Relaxed point defects in Hf2Fe3Co (P63/mmc)

Each is one defect in a periodic cell, named by the atoms that it adds and removes. Nearby atoms may have rearranged, and its site needn't be the most stable one. Unless it was free, the lattice is the bulk crystal's, which may come from another functional.

One Hf vacancy (Co8Fe24Hf15, net moment 57.3 μB), relaxed in r2SCAN:
47
Lattice="-4.9706 0 8.0707 -4.9706 0 -8.0707 4.9706 -8.6093 0" pbc="T T T"
Fe -1.243 -7.918 -6.034
Fe -2.507 -5.734 -6.041
Fe -3.745 -3.579 -6.046
Fe -4.971 -1.453 -6.04
Hf 0 -5.745 -4.757
Hf -2.49 -1.434 -4.515
Co -2.48 -4.301 -4.044
Co -4.971 -0.004 -4.017
Hf -2.461 -7.161 -3.526
Hf -4.971 -2.874 -3.506
Fe -3.743 -5.033 -2.051
Fe 0 -7.164 -2.019
Fe -1.23 -5.029 -2.041
Fe 1.23 -5.029 -2.041
Fe -2.484 -2.866 -2.012
Fe -6.219 -0.721 -1.992
Fe -3.723 -0.721 -1.992
Fe -1.246 -0.721 -2.019
Hf 0 -2.875 -0.497
Hf -2.693 -7.056 -0.408
Hf 2.693 -7.056 -0.408
Hf -4.971 -3.108 -0.403
Co 0 -8.607 -0.011
Co -2.472 -4.303 0.001
Co 2.472 -4.303 0.001
Co 0 -0.014 0.005
Hf 0 -5.771 0.463
Hf -7.437 -1.423 0.476
Hf -2.504 -1.423 0.476
Fe -3.728 -7.918 2.037
Fe -1.255 -7.889 2.012
Fe 1.255 -7.889 2.012
Fe -2.463 -5.734 2.03
Fe -6.233 -3.574 2.027
Fe -3.708 -3.574 2.027
Fe -1.226 -3.579 2.025
Fe -4.971 -1.447 2.008
Hf 0 -5.743 3.53
Hf -2.481 -1.434 3.555
Co -2.491 -4.301 4.027
Co -4.971 -0.01 4.028
Hf -2.509 -7.161 4.545
Hf -4.971 -2.898 4.511
Fe 0 -7.157 6.009
Fe -1.228 -5.033 6.02
Fe -2.486 -2.866 6.059
Fe -3.724 -0.721 6.052

One Fe vacancy (Co8Fe23Hf16, net moment 54.5 μB), relaxed in r2SCAN:
47
Lattice="-4.9706 0 8.0707 -4.9706 0 -8.0707 4.9706 -8.6093 0" pbc="T T T"
Co -2.485 -4.301 -8.066
Co 0.009 -8.604 -8.05
Fe -1.245 -7.89 -6.053
Fe -2.485 -5.743 -6.053
Fe -3.741 -3.585 -6.053
Fe -4.977 -1.457 -6.053
Hf -0.01 -5.736 -4.507
Hf -2.485 -1.414 -4.527
Co 0.009 -8.604 -4.056
Co -2.485 -4.301 -4.04
Hf -2.485 -7.189 -3.562
Hf -4.967 -2.873 -3.544
Fe 0 -7.172 -2.018
Fe -3.73 -5.03 -2.015
Fe -1.24 -5.03 -2.015
Fe 1.24 -5.03 -2.021
Fe -2.485 -2.862 -2.033
Fe -6.216 -0.722 -2.019
Fe -3.725 -0.722 -2.016
Fe -1.245 -0.722 -2.016
Hf -2.485 -7.175 -0.537
Hf 2.485 -7.189 -0.473
Hf -4.975 -2.873 -0.492
Hf 0.004 -2.873 -0.492
Co -0.009 -8.604 0.021
Co -2.485 -4.336 0.027
Hf -4.981 -5.736 0.471
Hf 0.01 -5.736 0.471
Hf -2.485 -1.457 0.493
Hf -7.456 -1.414 0.492
Fe 1.245 -7.89 2.018
Fe -3.723 -7.842 2.018
Fe -1.247 -7.842 2.018
Fe -6.2 -3.585 2.018
Fe -3.712 -3.623 2.018
Fe -1.259 -3.623 2.018
Fe -4.964 -1.457 2.018
Hf -2.485 -1.457 3.543
Hf 0.01 -5.736 3.564
Co -0.009 -8.604 4.015
Co -2.485 -4.336 4.008
Hf -4.975 -2.873 4.527
Hf -2.485 -7.175 4.573
Fe -1.24 -5.03 6.05
Fe 0 -7.172 6.053
Fe -2.485 -2.862 6.068
Fe -3.725 -0.722 6.051

One Co vacancy (Co7Fe24Hf16, net moment 55 μB), relaxed in r2SCAN:
47
Lattice="-4.9706 0 8.0707 -4.9706 0 -8.0707 4.9706 -8.6093 0" pbc="T T T"
Fe -1.243 -7.893 -6.106
Fe -3.736 -3.577 -6.057
Fe -4.971 -1.435 -6.116
Fe -2.482 -5.75 -6.048
Hf 0 -5.746 -4.523
Hf -2.492 -1.432 -4.536
Co 0 -8.607 -4.06
Co -2.484 -4.305 -4.035
Hf -4.971 -2.871 -3.555
Hf -2.492 -7.177 -3.534
Fe 0 -7.173 -2.021
Fe -3.736 -5.032 -2.013
Fe -1.24 -5.024 -2.015
Fe 1.24 -5.024 -2.015
Fe -2.482 -2.86 -2.022
Fe -6.223 -0.719 -2.027
Fe -3.718 -0.719 -2.027
Fe -1.243 -0.716 -1.965
Hf -2.455 -7.158 -0.483
Hf 2.455 -7.158 -0.483
Hf -4.971 -2.87 -0.501
Hf 0 -2.903 -0.493
Co -2.485 -4.305 0
Co 2.485 -4.305 0
Co -4.971 0 0
Hf -4.971 -5.707 0.493
Hf 0 -5.739 0.501
Hf -7.426 -1.452 0.483
Hf -2.515 -1.452 0.483
Fe -3.728 -7.893 1.965
Fe -1.252 -7.891 2.027
Fe 1.252 -7.891 2.027
Fe -2.489 -5.75 2.022
Fe -6.211 -3.585 2.015
Fe -3.73 -3.585 2.015
Fe -1.235 -3.577 2.013
Fe -4.971 -1.437 2.021
Hf -2.478 -1.432 3.534
Hf 0 -5.738 3.555
Co -2.487 -4.305 4.035
Co -4.971 -0.002 4.06
Hf -2.478 -7.177 4.536
Hf -4.971 -2.863 4.523
Fe -2.489 -2.86 6.048
Fe 0 -7.175 6.116
Fe -1.235 -5.032 6.057
Fe -3.728 -0.716 6.106
